Relaxed surfaces of Cs3Si2CuTe2S4 (C2/c)

Miller indices refer to the conventional cell with roughly a = 7.5 Å, b = 12.6 Å, c = 18.2 Å, beta = 114.0°. A slab's termination, or an adsorbate's site, needn't be the most stable one. Unless it was free, the lattice is the bulk crystal's, which may come from another functional.

A (010) slab (12 Cs, 4 Cu, 16 S, 8 Si and 8 Te atoms), relaxed in r2SCAN+rVV10:
48
Lattice="7.5093 0 0 -0.1576 16.4058 0 0 0 26.6385" pbc="T T F"
Cs 0.638 1.549 8.518
Cs 3.038 6.654 8.518
Cs 5.514 12.304 8.501
Te 6.523 8.604 8.57
Te 4.505 16.004 8.57
S 2.409 10.281 8.99
S 1.11 14.328 8.99
S 3.709 3.254 9.145
S -0.033 4.949 9.145
Si 0.733 9.781 10.108
Cu 1.759 12.304 10.052
Si 2.785 14.828 10.108
Si 4.403 1.607 10.198
Si 6.782 6.596 10.198
Cu 5.593 4.101 10.355
S -0.024 11.349 11.269
S 3.542 13.259 11.269
S 6.055 2.032 11.402
S 5.13 6.171 11.402
Te 2.606 0.469 11.652
Te 1.07 7.734 11.652
Cs 4.535 9.7 11.888
Cs 6.492 14.909 11.888
Cs 1.838 4.101 12.223
Cs 1.759 12.304 14.416
Cs 4.614 1.497 14.751
Cs 6.571 6.706 14.751
Te 2.527 8.672 14.987
Te 0.991 15.937 14.987
S 5.977 10.235 15.236
S 5.051 14.374 15.236
S 0.055 3.147 15.37
S 3.621 5.056 15.37
Cu 5.514 12.304 16.283
Si 4.324 9.81 16.441
Si 6.703 14.799 16.441
Si 0.812 1.578 16.53
Si 2.864 6.625 16.53
Cu 1.838 4.101 16.587
S 3.63 11.456 17.494
S -0.112 13.152 17.494
S 2.487 2.078 17.648
S 1.189 6.125 17.648
Te 6.602 0.401 18.068
Cs 5.593 4.101 18.137
Te 4.584 7.802 18.068
Cs 0.559 9.752 18.121
Cs 2.96 14.857 18.121

A (110) slab (12 Cs, 4 Cu, 16 S, 8 Si and 8 Te atoms), relaxed in r2SCAN+rVV10 with the first 14 atoms held:
48
Lattice="7.2947 0 0 -3.5107 17.5749 0 0 0 26.9366" pbc="T T F"
S -0.64 7.88 11.051
S -0.601 17.067 12.089
S 3.993 5.181 12.227
Te -2.237 11.27 12.217
Cs 3.058 16.275 12.506
Cs 1.424 10.215 12.582
Cs 0.361 4.878 12.737
Cs 3.939 2.05 14.2
Cs 5.027 8.227 14.43
Cs -0.634 14.287 14.355
S 0.307 1.746 14.71
Te 3.027 13.232 14.719
S 1.391 7.435 14.847
S 1.43 16.622 15.886
Cs -3.183 17.271 8.332
Te -0.967 10.916 8.626
Cs 1.325 6.227 8.713
Cs 2.68 11.921 8.714
S 4.926 5.14 8.842
S 0.38 16.922 8.782
S -2.465 14.309 9.913
Te 2.127 2.677 10.011
S 3.426 8.676 9.997
Si 3.614 0.584 10.439
Si -1.142 12.784 10.426
Cu -0.391 15.409 10.403
Si 4.266 4.051 10.474
Si 5.33 9.381 10.463
Cu 4.651 6.723 10.571
Te 5.756 1.937 10.864
S 0.722 13.453 11.068
S 0.068 11.049 15.869
Te 5.84 4.99 16.073
Cu 6.944 0.204 16.366
Si 0.035 2.876 16.462
Si 0.686 6.343 16.498
Cu 1.181 9.093 16.534
Si 1.932 11.718 16.51
Si 2.755 15.121 16.474
Te 2.174 4.25 16.926
S -2.636 15.826 16.94
S 3.255 10.193 17.024
S 6.669 1.787 18.094
Cs 2.975 0.7 18.224
S 0.41 7.58 18.154
Cs -1.89 12.581 18.223
Te 1.757 13.586 18.311
Cs 3.973 7.231 18.604

A (001) slab (6 Cs, 2 Cu, 8 S, 4 Si and 4 Te atoms), relaxed in r2SCAN+rVV10:
24
Lattice="7.2947 0 0 -3.4296 6.4382 0 0 0 31.8519" pbc="T T F"
Te 4.69 4.838 8.108
Cs 1.042 4.678 9.247
Si 0.852 0.292 9.555
S 2.555 1.394 9.877
S 6.501 0.773 10.709
Cu 1.239 1.387 11.823
Cs 4.658 3.671 11.802
S 0.975 3.631 12.701
S 1.716 0.453 13.908
Cs 5.399 0.095 14.278
Si 1.56 2.489 14.339
Te 3.725 3.306 15.462
Te 0.059 2.997 16.39
Si 2.224 3.814 17.513
Cs -1.615 6.208 17.574
S 2.068 5.851 17.944
S 2.809 2.672 19.151
Cs -0.874 2.632 20.05
Cu 2.544 4.916 20.029
S -2.717 5.53 21.143
S 1.229 4.909 21.975
Si 2.932 6.011 22.297
Cs 2.742 1.625 22.605
Te 6.388 1.465 23.743

A (11-1) slab (12 Cs, 4 Cu, 16 S, 8 Si and 8 Te atoms), relaxed in r2SCAN+rVV10 with the first 22 atoms held:
48
Lattice="7.2947 0 0 -0.0811 16.4063 0 0 0 30.4141" pbc="T T F"
S 0.226 14.274 12.514
Si 6.177 9.717 12.601
S 4.86 11.331 12.619
S 0.764 10.161 13.376
Cu 6.913 12.213 13.472
Cs 1.424 6.528 13.636
Te 5.058 7.643 13.684
Si 0.023 14.707 14.541
Cs 5.027 4 14.628
S 1.391 3.111 14.726
Te 5.902 0.362 15.029
Te 2.183 15.832 15.385
S 6.694 13.083 15.688
Cs 3.058 12.194 15.786
Si 0.767 1.487 15.873
Te 3.027 8.552 16.731
Cs 6.661 9.667 16.778
Cu 1.172 3.981 16.942
S 0.026 6.033 17.038
S 3.225 4.863 17.795
Si 1.907 6.477 17.814
S 0.564 1.92 17.9
S 5.352 2.818 8.531
Cs 1.293 4.211 8.565
Te 2.351 0.326 8.654
Si 4.031 1.705 9.633
Te 6.366 8.592 10.242
Cu 4.737 3.914 10.524
Cs 2.724 9.536 10.61
S 3.508 5.921 10.663
Si 5.376 6.514 11.388
S 6.701 4.91 11.477
S 4.144 1.897 11.692
Cs 0.442 1.45 11.79
Cs 3.887 14.741 11.93
Cs 4.198 1.453 18.484
Cs 0.348 14.744 18.624
S 3.941 14.297 18.722
S 1.383 11.284 18.937
Si 2.709 9.68 19.026
Cs 5.361 6.658 19.804
S 4.577 10.273 19.751
Cu 3.347 12.28 19.89
Te 1.718 7.602 20.173
Si 4.054 14.489 20.781
Cs 6.792 11.983 21.849
Te 5.734 15.868 21.76
S 2.733 13.376 21.883

A (11-2) slab (12 Cs, 4 Cu, 16 S, 8 Si and 8 Te atoms), relaxed in r2SCAN+rVV10 with the first 18 atoms held:
48
Lattice="7.2947 0 0 3.3485 17.6737 0 0 0 28.3234" pbc="T T F"
S 6.885 5.051 12.127
S 2.789 3.685 12.405
Te 2.591 7.508 12.758
Si 1.472 5.181 13.011
Si 6.882 14.038 12.961
Cs 6.225 8.529 13.208
Cs 2.622 11.244 13.205
S 6.258 12.108 13.438
Te 9.042 14.778 14.157
Te 5.385 15.78 14.166
S 4.821 0.777 14.886
Cs 1.162 1.641 15.118
Cs 4.854 4.355 15.115
Si 2.312 7.704 15.313
Si 7.545 16.521 15.362
Te 1.193 5.377 15.566
S 8.29 9.2 15.918
S 4.194 7.834 16.197
Te 5.698 0.5 8.121
Te 4.56 7.874 8.769
S 1.109 3.202 8.884
Cs 8.188 6.963 9.224
Cs 4.594 4.103 9.423
Si 7.359 1.527 9.478
Si 5.351 9.966 9.647
S 4.101 11.529 10.038
S 7.308 10.241 10.15
Cs 3.362 15.032 10.328
S 6.995 14.344 10.908
Cu 6.116 12.15 11.1
Cu 0.764 3.201 11.226
S 0.38 0.861 11.413
Cs 3.965 0.253 11.56
Cs 7.113 12.631 16.763
S 3.404 12.023 16.911
Cu 3.02 9.684 17.097
Cu 4.963 0.735 17.223
S 7.433 16.214 17.415
Cs 3.77 15.526 17.995
S 3.771 2.644 18.173
S 6.978 1.356 18.285
Si 5.728 2.918 18.676
Si 3.72 11.358 18.846
Cs 6.484 8.781 18.901
Cs 2.891 5.922 19.099
S 2.675 9.683 19.44
Te 6.519 5.011 19.554
Te 5.38 12.385 20.202

A (112) slab (18 Cs, 6 Cu, 24 S, 12 Si and 12 Te atoms), relaxed in r2SCAN+rVV10 with the first 26 atoms held:
72
Lattice="7.2947 0 0 -3.0752 25.239 0 0 0 29.3009" pbc="T T F"
S 4.091 21.874 12.375
S 0.128 3.365 12.741
Te -1.247 25.074 13.031
Cs 1.162 7.093 13.228
S 3.455 10.246 13.223
Cs 3.791 3.341 13.334
Si 3.888 23.704 13.349
Si 5.337 11.125 13.383
S 4.821 6.595 13.971
Te 5.058 13.607 14.017
Cs -0.634 17.278 14.46
S -0.64 10.071 14.606
Cu 3.483 21.28 14.569
Cu 4.602 8.852 14.732
S 1.43 20.06 14.694
Cs 1.424 12.854 14.84
Te 3.027 16.524 15.283
S 3.264 23.536 15.329
Si 2.748 19.007 15.917
Cs 0.074 1.551 15.967
Si 4.197 6.428 15.952
S 4.629 19.886 16.078
Cs -0.372 23.039 16.073
Te 2.037 5.058 16.27
S 3.737 1.527 16.56
S 3.993 8.258 16.926
Te 1.042 21.121 8.3
S 0.935 17.291 8.749
Cs 4.679 2.568 9.067
S -0.469 5.307 9.07
Cs -2.607 22.274 9.061
Si 0.162 19.101 9.284
Si 1.241 6.322 9.529
Te 1.271 8.708 9.566
S 1.011 1.717 9.774
Cu -0.13 16.061 10.214
S 2.801 5.226 10.316
Cs 2.77 12.58 10.383
S 5.036 15.26 10.489
Cu 0.752 3.97 10.574
Cs 4.902 8.005 10.694
S -1.184 19.264 10.802
Te -0.866 11.64 11.072
Cs 2.981 17.953 11.617
Si 0.352 1.53 11.729
Si -1.076 14.116 11.749
Te 5.5 0.122 11.944
S 0.812 14.979 12.041
Cs 0.54 21.926 12.035
Cs 0.25 8.205 17.266
S -0.022 15.152 17.26
Te 5.659 4.771 17.356
Si 3.513 3.362 17.572
Si 1.866 16.016 17.552
Cs 5.104 12.178 17.684
Te 1.656 18.491 18.229
S 1.974 10.867 18.499
Cs 3.183 22.126 18.607
Cu 3.113 0.922 18.727
S 3.048 14.871 18.812
Cs -1.98 17.552 18.918
S -2.011 24.906 18.985
Cu 0.919 14.07 19.087
S 2.854 3.175 19.527
Te -0.482 21.424 19.735
Si -0.451 23.809 19.771
Si 0.628 11.031 20.017
Cs 6.481 2.324 20.234
Cs 3.397 7.858 20.24
S 1.259 24.824 20.231
S -0.145 12.84 20.552
Te -0.252 9.01 21.001

A (112) slab (30 Cs, 10 Cu, 40 S, 20 Si and 20 Te atoms), relaxed in r2SCAN+rVV10 with the first 26 atoms held:
120
Lattice="7.2947 0 0 -3.0752 25.239 0 0 0 37.6708" pbc="T T F"
S 3.737 1.527 16.56
S 3.993 8.258 16.926
Te 5.694 4.727 17.216
Cs 5.027 11.985 17.413
S 0.026 15.138 17.408
Si 3.534 3.357 17.534
Cs 0.361 8.234 17.519
Si 1.907 16.017 17.568
S 1.391 11.488 18.156
Te 1.629 18.5 18.202
Cs 3.231 22.171 18.645
Cu 3.129 0.934 18.754
S 3.225 14.964 18.791
Cu 1.172 13.744 18.917
S -1.999 24.953 18.879
Cs -2.006 17.746 19.025
S 2.91 3.19 19.514
Te -0.403 21.417 19.468
Si 0.767 11.32 20.137
Si -0.682 23.899 20.102
Cs 3.939 6.444 20.152
Cs 6.568 2.692 20.258
S 1.2 24.778 20.263
Te 5.902 9.95 20.455
S 0.307 6.42 20.745
S 0.564 13.151 21.111
Te 1.121 21.119 8.387
S 0.98 17.277 8.738
Cs 4.781 2.617 9.011
S -0.306 5.275 9.008
Cs -2.509 22.429 9.23
Si 0.248 19.085 9.34
Si 1.365 6.307 9.547
S 1.21 1.62 9.643
Te 1.394 8.696 9.555
Cu -0.07 16.059 10.227
S 2.898 5.215 10.385
Cs 2.815 12.596 10.395
Cu 0.903 3.862 10.471
S 5.086 15.262 10.473
Cs 5.024 7.963 10.701
S -1.031 19.205 10.921
Te -0.811 11.654 11.069
Si 0.462 1.401 11.561
Cs 3.05 17.973 11.581
Te 2.559 25.172 11.626
Si -1.033 14.134 11.75
S 0.85 14.992 12.069
Cs 0.665 21.903 12.099
S 4.267 21.764 12.54
S 0.134 3.202 12.57
Te -1.184 25.041 13.014
S 3.514 10.257 13.213
Cs 3.869 3.231 13.32
Cs 1.326 7.423 13.285
Si 3.936 23.687 13.27
Si 5.388 11.164 13.364
S 4.891 6.597 13.98
Te 5.06 13.627 14.007
Cs -0.663 17.378 14.373
S -0.622 10.126 14.645
Cu 4.669 8.856 14.74
Cu 3.486 21.332 14.719
S 1.453 20.077 14.761
Cs 1.446 12.868 14.909
S 3.142 23.636 15.202
Te 3.027 16.55 15.273
Cs 0.114 1.568 15.935
Si 4.215 6.43 15.944
Si 2.779 19.007 15.954
Cs -0.45 23.015 16.088
Te 2.054 5.048 16.21
S 4.645 19.913 16.169
Te 2.247 9.629 21.461
S 3.875 20.003 21.502
Cs 1.676 16.902 21.583
Si 0.085 8.248 21.727
Cs 4.187 13.11 21.736
Si -1.554 20.909 21.717
Te -1.802 23.367 22.398
S -1.916 16.28 22.469
Cs 2.855 1.81 22.762
Cu -0.368 5.821 22.931
S -0.228 19.839 22.91
S 4.923 4.552 23.026
Cu -2.26 18.585 22.952
Cs 1.888 22.539 23.298
Te 6.535 1.05 23.664
S -0.59 8.081 23.691
Si 6.208 3.513 24.306
Cs 2.975 7.254 24.385
Cs 0.431 11.446 24.351
Si 4.585 16.23 24.401
S 0.786 4.421 24.458
Te 2.409 14.875 24.656
S 4.166 11.476 25.101
S 4.253 18.152 25.131
Cs 0.56 18.014 25.571
S 0.375 24.925 25.601
Si 5.334 0.544 25.921
Te -1.333 14.745 26.045
Si 3.838 13.277 26.109
Cs -1.825 21.944 26.09
Te 5.111 3.024 26.602
S 2.256 20.712 26.75
Cs -0.724 6.715 26.97
Cu 3.398 10.815 27.2
S 3.434 24.655 27.198
Cs 1.486 2.082 27.276
S 1.403 9.463 27.285
Cu 1.296 23.857 27.444
S 3.091 13.057 28.028
Te 2.907 5.981 28.116
Si 2.936 8.37 28.123
Si 0.977 20.832 28.331
Cs 3.735 17.488 28.441
S 4.607 9.403 28.662
Cs -0.48 12.06 28.66
S 0.246 22.639 28.933
Te 0.104 18.797 29.284

A (13-2) slab (18 Cs, 6 Cu, 24 S, 12 Si and 12 Te atoms), relaxed in r2SCAN+rVV10 with the first 26 atoms held:
72
Lattice="12.8839 0 0 6.1808 16.8226 0 0 0 27.8245" pbc="T T F"
S 7.386 0.917 11.951
S 12.419 11.067 12.318
Cs 12.949 7.526 12.525
S 6.139 7.981 12.625
Si 4.124 7.483 12.79
Si 13.606 15.874 12.878
S 5.226 12.098 13.038
Te 11.318 14.691 12.975
Cs 17.797 15.782 13.208
Cu 5.186 9.842 13.704
Cs 4.164 1.399 13.842
Te 3.704 5.134 13.808
S 15.869 8.91 13.794
S 10.5 2.267 14.031
Te 9.782 6.044 14.017
Cs 9.322 9.778 13.983
Cu 8.3 1.336 14.121
Cs 14.753 12.218 14.616
Te 8.349 13.309 14.849
S 14.441 15.902 14.786
Si 6.061 12.126 14.946
Si 9.362 3.695 15.035
S 7.346 3.196 15.2
Cs 13.421 3.651 15.3
S 1.067 0.11 15.506
S 6.1 10.261 15.873
Cs 13.511 4.945 8.198
S 1.549 1.338 8.282
Te 9.784 5.593 9.002
S 12.602 8.254 9.055
Te 17.867 15.545 9.356
Si 10.682 7.776 9.486
Cs 11.129 16.576 9.537
Si 0.802 0.002 9.646
S 11.257 12.819 9.603
Te 3.32 6.775 10.423
S 9.468 9.129 10.448
Cu 1.897 2.016 10.52
Cs 15.403 10.499 10.547
Cs 10.609 2.266 10.615
S 4.072 3.026 10.602
Cu 10.926 10.764 10.55
Cs 7.885 13.041 10.858
Te 14.582 14.174 11.152
Si 12.316 12.946 11.389
S 8.088 16.585 11.385
Si 2.878 4.471 11.483
S 13.755 3.858 11.572
Cs 6.969 4.701 11.683
Cs 6.517 6.477 16.141
Si 10.608 6.706 16.342
S 12.614 7.319 16.252
S 11.579 11.415 16.439
Si 7.351 15.054 16.436
Te 5.085 13.826 16.673
Cs 11.782 14.959 16.966
S 9.414 8.152 17.222
Cs 15.761 8.912 17.209
Cu 2.56 0.413 17.274
Cs 10.967 0.679 17.278
Cu 11.589 9.161 17.305
S 4.018 2.048 17.376
Te 10.166 4.402 17.401
Si 12.684 11.175 18.179
S 8.41 15.181 18.222
Si 2.804 3.402 18.339
Cs 8.537 11.424 18.288
Te 14.684 12.455 18.469
S 13.768 2.923 18.769
Te 3.702 5.584 18.823
S 11.937 9.839 19.543
Cs 12.859 6.232 19.626

A (22-1) slab (24 Cs, 8 Cu, 32 S, 16 Si and 16 Te atoms), relaxed in r2SCAN+rVV10 with the first 52 atoms held:
96
Lattice="7.2947 0 0 3.7029 33.3863 0 0 0 31.7548" pbc="T T F"
Te 5.821 18.903 12.449
Te 10.24 27.266 12.539
Te 5.058 9.688 12.888
Te 2.183 18.052 12.979
Cs 1.424 8.585 13.057
Si 7.981 20.169 13.06
Cs 3.939 0.262 13.179
S 7.239 24.855 13.326
Cu 8.386 22.822 13.628
S 4.01 33.257 13.626
S 6.694 15.413 13.806
Si 9.121 25.439 14.002
Cs 3.058 14.56 14.074
S 3.144 23.852 14.295
S 8.644 30.391 14.296
Cs 5.027 6.296 14.517
Si 9.961 28.803 14.589
S 1.391 5.443 14.785
S 7.777 20.985 14.966
Cu 10.697 31.42 14.963
S 4.548 29.388 15.265
Cs 4.145 20.595 15.412
Si 0.104 0.687 15.531
Cs 6.661 12.271 15.534
Te 5.902 2.804 15.612
Te 3.027 11.168 15.703
Te 2.264 1.954 16.143
Te 8.842 26.976 16.052
Si 0.767 4.071 16.223
Cs 5.208 25.873 16.221
Cs 7.723 17.549 16.343
S 7.32 8.756 16.49
Cu 1.172 6.724 16.792
S 4.091 17.159 16.789
S 10.478 32.701 16.97
Si 1.907 9.341 17.166
Cs 6.842 31.847 17.237
S 3.225 7.753 17.459
S 8.725 14.292 17.46
Cs 8.811 23.584 17.681
Si 2.748 12.705 17.753
S 5.175 22.731 17.949
S 0.564 4.887 18.129
Cu 3.483 15.322 18.127
S 4.629 13.289 18.429
Cs 4.227 4.496 18.576
Si 3.888 17.975 18.695
Cs 10.445 29.559 18.698
Te 2.391 20.092 18.776
Te 6.811 28.456 18.867
Te 1.629 10.878 19.216
Te 6.048 19.241 19.306
Cs 1.305 5.266 8.556
S 5.36 3.917 8.801
Te 6.301 9.953 9.285
Te 2.371 1.488 9.428
Cs 2.661 10.88 9.571
Si 4.042 3.044 10.107
Cs 4.043 16.306 10.113
S 3.495 7.391 10.26
Cu 4.745 5.404 10.518
S 7.57 15.893 10.497
Si 5.356 8.131 10.856
S 4.793 13.08 11.133
S 6.701 6.588 11.234
Si 6.128 11.504 11.379
S 8.608 21.542 11.64
Cs 5.081 22.664 11.672
Cu 6.849 14.1 11.841
S 4.14 3.673 12.076
S 7.992 12.058 12.112
Cs 0.432 3.238 12.229
Si 7.337 16.793 12.364
Cs 6.555 28.298 12.618
Cs 5.313 9.846 19.136
Si 4.531 21.351 19.391
Cs 0.439 1.52 19.526
S 3.876 26.086 19.642
S 4.025 1.085 19.679
Cu 5.02 24.044 19.914
Cs 6.788 15.48 20.083
S 3.261 16.602 20.114
Si 5.74 26.64 20.376
S 5.168 31.556 20.52
S 7.075 25.064 20.622
Si 6.513 30.013 20.899
Cu 7.124 32.74 21.236
S 4.298 22.251 21.257
S 8.374 30.753 21.495
Si 4.124 1.714 21.648
Cs 7.826 21.838 21.642
Cs 9.207 27.264 22.184
Te 5.795 3.27 22.327
Te 5.568 28.191 22.469
S 2.805 0.841 22.954
Cs 10.564 32.878 23.199

A (111) slab (18 Cs, 6 Cu, 24 S, 12 Si and 12 Te atoms), relaxed in r2SCAN+rVV10 with the first 34 atoms held:
72
Lattice="7.2947 0 0 0.3544 20.7724 0 0 0 32.5492" pbc="T T F"
Cs 0.361 7.065 12.623
Si 2.748 17.94 13.225
Cs 5.027 10.762 13.275
S 2.91 1.723 13.561
S 4.629 18.769 13.559
S 1.391 10.124 13.903
S 7.32 13.851 13.906
Cs 6.568 1.086 14.189
Si 1.907 14.679 14.24
Cs 3.939 4.782 14.842
Cu 1.172 12.181 15.103
S 3.225 13.401 15.225
S 0.307 4.639 15.417
Te 1.629 16.983 15.361
Te 5.902 8.155 15.844
Si 0.767 9.561 15.809
Cs 5.289 16.079 16.015
Cs 3.231 20.489 16.534
Si 7.399 6.235 16.74
Te 2.264 7.641 16.705
S 0.564 11.158 17.132
Te 6.892 19.585 17.188
S 4.941 2.395 17.324
Cu 6.994 3.615 17.447
Cs 4.227 11.015 17.708
Si 6.258 1.117 18.31
Cs 1.598 14.711 18.36
S 0.845 1.946 18.644
S 6.775 5.672 18.646
S 5.256 14.073 18.988
S 3.891 17.8 18.99
Cs 3.139 5.035 19.274
Si 5.772 18.629 19.324
Cs 0.51 8.731 19.926
Cs 1.354 7.101 8.312
S 4.997 6.166 8.786
S 3.466 9.825 8.801
Si 5.165 10.722 9.481
Cs 0.325 0.76 9.862
Cu 4.71 8.212 10.007
S 6.743 9.507 10.01
Te 5.177 13.054 10.012
S 3.877 0.615 10.414
Te 2.148 4.146 10.614
Si 4.312 5.547 10.635
Cs 1.517 12.126 10.986
Si 3.613 2.262 11.659
Te 5.778 3.664 11.664
Cs 6.566 16.547 11.686
S 4.038 7.147 11.972
Te 2.949 15.649 12.054
S 1.384 19.241 12.328
Cu 3.446 20.425 12.396
Cu 5.074 16.143 20.153
S 7.136 17.327 20.221
Te 5.217 0.147 20.495
S 4.127 8.65 20.578
Te 2.388 12.132 20.885
Si 4.553 13.534 20.89
Cs 1.954 20.022 20.863
Cs 6.649 3.671 21.563
Si 3.854 10.249 21.915
Te 6.018 11.65 21.935
S 4.289 15.182 22.136
Te 2.989 2.742 22.537
S 1.423 6.289 22.539
Cu 3.456 7.584 22.542
Cs 0.546 15.036 22.687
Si 3 5.074 23.068
S 4.7 5.972 23.748
S 3.168 9.63 23.764
Cs 6.811 8.696 24.237

A (113) slab (24 Cs, 8 Cu, 32 S, 16 Si and 16 Te atoms), relaxed in r2SCAN+rVV10 with the first 48 atoms held:
96
Lattice="7.2947 0 0 0.7899 30.4208 0 0 0 31.7695" pbc="T T F"
Cs 3.791 3.416 12.721
Cs 6.923 23.303 12.725
S 7.957 27.062 12.694
Te 3.027 16.742 12.839
S 4.821 6.727 12.905
Cs 1.424 13.045 12.905
Te 2.618 30.322 12.904
S 6.654 10.258 13.056
Si 2.748 19.288 13.125
S 4.629 20.181 13.163
Cu 4.602 9.066 13.348
Si 7.753 29.009 13.407
Si 4.197 6.834 14.89
Cu 7.348 26.776 14.949
S 7.32 15.662 15.134
Si 1.907 16.554 15.172
S 5.295 25.585 15.241
Te 2.037 5.52 15.393
Cs 3.231 22.797 15.392
S 7.129 29.115 15.392
Te 1.629 19.101 15.458
Cs 0.074 2.006 15.576
S 3.993 8.78 15.603
Cs 5.027 12.539 15.572
S 3.737 2.063 16.166
Cs 0.361 8.838 16.193
Cs 3.493 28.725 16.197
Te 6.892 22.164 16.311
Te 5.694 5.323 16.376
S 1.391 12.149 16.377
Cs 5.289 18.467 16.377
S 3.225 15.679 16.528
Si 6.613 24.71 16.598
S 1.2 25.603 16.635
Cu 1.172 14.488 16.821
Si 3.534 4.01 16.879
Cu 3.129 1.777 18.421
Si 0.767 12.255 18.362
S 3.891 21.083 18.606
Si 5.772 21.976 18.644
S 1.076 0.586 18.713
S 2.91 4.116 18.864
Te 5.902 10.942 18.865
Te 5.494 24.522 18.931
Cs 7.096 28.219 18.864
Cs 3.939 7.427 19.048
Cs 1.598 17.961 19.045
S 0.564 14.202 19.075
S 6.773 4.762 8.216
Te 1.187 8.247 8.386
Cs 4.619 2.061 8.584
Si 1.147 5.871 8.606
Te 4.934 25.818 8.807
S 0.995 1.276 9.37
Cs 4.833 7.689 9.383
Cs 1.28 27.039 9.353
S 2.745 4.882 9.466
S 4.821 22.072 9.755
Cu 0.727 3.626 9.863
Si 4.069 23.938 10.053
Si 0.348 1.343 11.335
Cu 3.612 21.062 11.275
S 2.716 24.297 11.534
S 3.435 10.14 11.629
Te 5.113 13.594 11.766
S 1.521 20.273 11.768
Te 6.285 30.417 11.759
Cs 6.637 17.581 11.965
S 0.125 3.284 12.092
Cs 1.167 7.227 12.137
Si 5.118 11.227 12.062
Cs 4.405 27.095 12.369
Cs 4.115 14.169 19.4
Cs 6.563 3.617 19.633
S 0.311 7.56 19.677
Si 3.402 30.037 19.707
Cs 1.883 23.683 19.804
Te 2.235 10.847 20.01
S 6.999 20.992 20.001
Te 3.407 27.67 20.003
S 4.295 0.703 20.141
S 5.804 16.967 20.235
Si 7.382 9.501 20.434
Cu 4.908 20.203 20.494
Si 4.451 17.327 21.716
Cu 7.003 7.217 21.907
S 3.7 19.192 22.014
S 4.985 5.961 22.304
Cs 2.898 3.155 22.386
S 6.735 9.568 22.399
Cs 7.24 14.225 22.417
Te 3.586 15.446 22.963
Si 6.583 4.973 23.163
Cs 3.112 8.783 23.185
Te 6.543 2.597 23.384
S 0.957 6.082 23.553

A (113) slab (36 Cs, 12 Cu, 48 S, 24 Si and 24 Te atoms), relaxed in r2SCAN+rVV10 with the first 48 atoms held:
144
Lattice="7.2947 0 0 0.7899 30.4208 0 0 0 38.7137" pbc="T T F"
S 3.737 2.063 16.166
Cs 0.361 8.838 16.193
Cs 3.493 28.725 16.197
Te 6.892 22.164 16.311
Te 5.694 5.323 16.376
S 1.391 12.149 16.377
Cs 5.289 18.467 16.377
S 3.225 15.679 16.528
Si 6.613 24.71 16.598
S 1.2 25.603 16.635
Cu 1.172 14.488 16.821
Si 3.534 4.01 16.879
Cu 3.129 1.777 18.421
Si 0.767 12.255 18.362
S 3.891 21.083 18.606
Si 5.772 21.976 18.644
S 1.076 0.586 18.713
S 2.91 4.116 18.864
Te 5.902 10.942 18.865
Te 5.494 24.522 18.931
Cs 7.096 28.219 18.864
Cs 3.939 7.427 19.048
Cs 1.598 17.961 19.045
S 0.564 14.202 19.075
S 0.307 7.485 19.639
Cs 6.568 3.726 19.669
Cs 4.227 14.26 19.666
Te 2.264 10.745 19.848
S 5.256 17.571 19.85
Cs 1.859 23.889 19.849
Te 3.462 27.585 19.783
S 7.09 21.101 20
S 4.275 0.604 20.107
Si 3.183 30.132 20.07
Cu 5.037 19.91 20.293
Si 7.399 9.432 20.351
Si 4.632 17.677 21.834
Cu 6.994 7.199 21.893
S 7.756 26.505 22.078
Si 2.343 27.398 22.116
S 4.941 6.008 22.185
Cs 2.877 3.22 22.336
S 6.775 9.538 22.336
Te 2.472 16.364 22.338
Te 2.064 29.944 22.403
Cs 0.51 12.849 22.52
S 4.429 19.624 22.547
Cs 5.463 23.383 22.517
S 6.911 4.76 8.214
Te 1.358 8.23 8.268
Cs 4.738 2.118 8.497
Si 1.298 5.869 8.54
Te 4.93 25.741 8.813
S 1.181 1.214 9.292
Cs 4.986 7.716 9.423
S 2.854 4.875 9.472
Cs 1.298 27.141 9.461
S 4.801 21.989 9.703
Cu 0.88 3.544 9.805
Si 4.067 23.86 10.051
Si 0.444 1.261 11.225
Cu 3.751 20.979 11.339
Te 6.398 30.249 11.492
S 3.354 10.082 11.61
S 2.791 24.199 11.603
S 1.618 20.22 11.711
Te 5.089 13.523 11.826
S 0.139 3.182 11.995
Si 5.071 11.135 11.996
Cs 6.648 17.552 11.973
Cs 1.219 7.074 12.058
Cs 6.875 23.053 12.438
Cs 4.489 27.041 12.376
Cs 3.845 3.265 12.7
S 6.703 10.072 12.674
Te 3.018 16.717 12.779
S 0.783 26.975 12.828
S 4.826 6.649 12.876
Cs 1.439 12.94 12.911
Te 2.659 30.274 12.874
Si 2.801 19.265 13.118
Cu 4.624 9.034 13.294
S 4.686 20.161 13.301
Si 7.775 28.978 13.309
Si 4.21 6.792 14.856
S 7.345 15.635 15.095
Si 1.934 16.539 15.126
Cu 7.315 26.842 15.053
S 7.007 29.187 15.242
Cs 3.193 22.834 15.275
S 5.277 25.592 15.275
Te 2.042 5.501 15.369
Te 1.615 19.071 15.432
Cs 0.111 2.003 15.543
S 4.04 8.761 15.534
Cs 5.085 12.796 15.612
Cs 3.081 8.891 23.102
S 4.125 12.926 23.18
Cs 0.76 19.684 23.171
Te 6.551 2.616 23.282
Te 6.124 16.186 23.344
S 3.679 26.515 23.439
Cs 5.762 29.274 23.439
S 1.949 22.92 23.472
Si 6.232 5.148 23.588
S 0.82 6.052 23.618
Cu 1.64 25.266 23.661
Si 3.956 14.895 23.857
S 3.48 1.526 25.413
Cu 3.542 12.653 25.419
Si 1.181 23.13 25.404
Si 5.365 2.422 25.596
Cs 6.727 8.747 25.803
S 3.34 15.038 25.837
Te 6.296 21.833 25.84
Te 5.148 4.97 25.935
S 0.878 25.132 25.885
S 1.463 11.615 26.04
Cs 4.32 18.422 26.014
Cs 4.467 25.067 26.337
Cs 2.08 29.054 26.276
Cs 1.518 4.135 26.74
Si 3.095 10.552 26.718
Cs 6.947 14.613 26.655
S 0.732 18.505 26.719
Te 3.076 8.164 26.888
S 6.548 1.467 27.003
S 4.812 11.605 27.103
S 6.164 27.909 27.111
Te 2.558 21.859 27.221
Cu 4.415 0.708 27.375
Si 7.722 20.426 27.489
Si 4.889 28.247 28.663
Cu 7.286 18.143 28.909
S 4.154 30.119 29.011
S 5.312 16.812 29.241
Cs 3.179 13.971 29.291
Cs 7.658 24.966 29.253
S 6.984 20.473 29.421
Te 4.026 26.367 29.901
Si 6.868 15.818 30.173
Cs 3.428 19.569 30.217
Te 6.808 13.457 30.446
S 1.255 16.927 30.499
